Relaxed point defects in AsP4In5 (I-4)

Each is one defect in a periodic cell, named by the atoms that it adds and removes. Nearby atoms may have rearranged, and its site needn't be the most stable one. Unless it was free, the lattice is the bulk crystal's, which may come from another functional.

P in place of one In atom (As10In49P41, charge +2), relaxed in r2SCAN+rVV10:
100
Lattice="-9.3656 -9.3656 -5.9246 -14.0484 4.6828 -2.9623 9.3656 0 -11.8492" pbc="T T T"
As -13.881 -4.61 -20.591
P -12.147 -3.731 -19.211
P -11.338 -5.391 -17.937
P -5.628 -7.519 -17.776
P -7.492 -3.752 -17.778
In -3.756 -6.585 -16.335
In -9.376 -4.598 -16.316
In -5.632 -2.767 -16.319
In -11.221 -0.982 -16.287
In -7.436 0.972 -16.229
P 1.051 -6.763 -14.975
P -8.488 -6.518 -14.877
P -2.853 -8.422 -14.807
As -14.076 -4.681 -14.75
As -4.696 -4.687 -14.808
P -0.906 -2.903 -14.808
P -10.317 -2.813 -14.785
P -6.55 -0.935 -14.805
P -2.829 0.877 -14.798
In -0.953 -7.536 -13.389
In 0.945 -1.889 -13.384
In -0.985 1.939 -13.424
In -6.638 -5.634 -13.324
In -12.151 -3.719 -13.251
In -2.782 -3.747 -13.289
In -8.406 -1.898 -13.346
In -4.695 -0.044 -13.306
In 4.69 0 -13.325
In -16.012 -5.64 -13.224
In -6.584 3.732 -13.213
P -5.641 -7.501 -11.883
P -1.819 -5.649 -11.894
P 1.85 -3.769 -11.9
As -0.041 0.046 -11.862
P -11.224 -5.624 -11.846
P -7.52 -3.757 -11.847
P -16.94 -3.722 -11.79
P -3.758 -1.899 -11.825
P -13.132 -1.846 -11.834
P 5.67 -1.827 -11.839
As -9.381 0.008 -11.843
P -5.63 1.833 -11.843
In -7.469 -8.413 -10.359
In -13.066 -6.601 -10.38
In -3.726 -6.613 -10.448
In -9.381 -4.671 -10.37
In 0.003 -4.687 -10.379
In -15.023 -2.77 -10.394
In -5.657 -2.82 -10.38
In 3.737 -2.786 -10.439
In -3.797 2.839 -10.424
In -18.791 -4.732 -10.33
In -11.29 -0.951 -10.315
In -1.926 -0.956 -10.331
In -7.479 0.949 -10.305
In 1.89 0.957 -10.337
P -8.436 -6.551 -8.906
As -4.691 -4.754 -8.852
As -14.046 -4.68 -8.887
P -10.301 -2.818 -8.884
P -0.951 -2.832 -8.903
P 2.809 -0.95 -8.919
P -15.962 -0.949 -8.861
P -6.532 -0.942 -8.888
P -12.231 0.934 -8.881
P -2.822 0.991 -8.947
P -8.446 2.825 -8.867
P -19.888 -2.927 -8.698
In -8.412 -1.894 -7.457
In 0.943 -1.918 -7.465
In -0.97 1.922 -7.464
In -10.294 -7.416 -7.426
In -15.939 -5.648 -7.365
In -12.146 -3.71 -7.373
In -2.784 -3.732 -7.367
In -17.811 -1.914 -7.379
In -14.077 0.006 -7.374
In -4.676 0.036 -7.437
In 4.646 -0.023 -7.405
In -10.348 1.885 -7.449
In -6.656 -5.661 -7.345
P -3.734 -1.83 -5.951
As -0.009 0.004 -5.953
P -11.246 -5.617 -5.92
P -7.493 -3.737 -5.93
P -13.119 -1.857 -5.917
As -9.366 -0.001 -5.916
P -14.967 1.902 -5.879
P -5.597 1.864 -5.905
P -11.237 3.752 -5.937
In -9.345 -4.725 -4.508
In -5.627 -2.734 -4.506
In -13.026 2.746 -4.453
In -11.249 -1.016 -4.406
In -1.898 -0.953 -4.411
In -7.448 0.948 -4.412
As -4.669 -4.633 -2.969
P -6.535 -0.926 -2.954
P -8.421 2.821 -2.954
P -2.779 0.918 -2.919

As in place of one In atom (As11In49P40, charge +2), relaxed in r2SCAN+rVV10:
100
Lattice="-9.3656 -9.3656 -5.9246 -14.0484 4.6828 -2.9623 9.3656 0 -11.8492" pbc="T T T"
As -13.96 -4.649 -20.657
As -12.152 -3.735 -19.221
P -11.289 -5.483 -17.872
P -5.623 -7.517 -17.775
P -7.488 -3.752 -17.777
In -3.75 -6.585 -16.334
In -9.355 -4.611 -16.298
In -5.627 -2.768 -16.321
In -11.217 -0.966 -16.264
In -7.435 0.967 -16.232
P 1.008 -6.673 -14.908
P -8.47 -6.525 -14.859
P -2.85 -8.42 -14.804
As -14.067 -4.681 -14.76
As -4.69 -4.686 -14.808
P -0.911 -2.883 -14.805
P -10.31 -2.815 -14.786
P -6.545 -0.936 -14.807
P -2.826 0.884 -14.801
In -0.966 -7.522 -13.371
In 0.953 -1.891 -13.383
In -0.966 1.913 -13.424
In -6.624 -5.634 -13.314
In -12.146 -3.72 -13.256
In -2.78 -3.742 -13.289
In -8.401 -1.899 -13.348
In -4.691 -0.037 -13.311
In 4.69 0.001 -13.326
In -15.999 -5.643 -13.238
In -6.603 3.721 -13.21
P -5.634 -7.502 -11.874
P -1.824 -5.637 -11.881
P 1.852 -3.758 -11.885
As -0.026 0.033 -11.854
P -11.221 -5.622 -11.847
P -7.513 -3.754 -11.848
P -16.918 -3.726 -11.807
P -3.753 -1.89 -11.83
P -13.124 -1.848 -11.838
P 5.66 -1.834 -11.843
As -9.375 0.006 -11.844
P -5.626 1.834 -11.842
In -7.465 -8.412 -10.354
In -13.071 -6.598 -10.39
In -3.725 -6.608 -10.442
In -18.764 -4.736 -10.353
In -9.377 -4.668 -10.374
In 0.005 -4.685 -10.372
In -15.013 -2.772 -10.398
In -5.651 -2.808 -10.389
In 3.738 -2.783 -10.428
In -3.79 2.814 -10.406
In -11.284 -0.952 -10.318
In -1.921 -0.959 -10.33
In -7.475 0.948 -10.308
In 1.901 0.958 -10.332
P -8.433 -6.546 -8.908
As -14.044 -4.681 -8.889
As -4.681 -4.735 -8.863
P -10.298 -2.818 -8.885
P -0.944 -2.829 -8.898
P -15.942 -0.944 -8.87
P -6.53 -0.941 -8.889
P 2.816 -0.947 -8.91
P -12.22 0.935 -8.884
P -2.817 0.975 -8.93
P -8.439 2.824 -8.872
P -19.796 -2.883 -8.775
In -8.41 -1.892 -7.458
In 0.949 -1.916 -7.461
In -10.338 1.886 -7.454
In -0.964 1.919 -7.457
In -10.308 -7.404 -7.446
In -15.937 -5.648 -7.365
In -6.645 -5.637 -7.366
In -12.144 -3.709 -7.375
In -2.777 -3.728 -7.365
In -17.782 -1.906 -7.384
In -14.065 0.004 -7.382
In -4.676 0.026 -7.43
In 4.653 -0.019 -7.4
P -11.243 -5.613 -5.921
P -7.493 -3.732 -5.93
P -13.115 -1.857 -5.919
P -3.734 -1.836 -5.946
As -9.363 0 -5.918
As -0.004 0.003 -5.947
P -14.971 1.892 -5.891
P -5.598 1.862 -5.911
P -11.228 3.749 -5.94
In -9.355 -4.697 -4.505
In -5.626 -2.74 -4.502
In -13.026 2.732 -4.476
In -11.251 -1.006 -4.409
In -1.897 -0.953 -4.412
In -7.444 0.947 -4.413
As -4.668 -4.64 -2.967
P -6.532 -0.928 -2.956
P -8.415 2.819 -2.957
P -2.789 0.921 -2.931
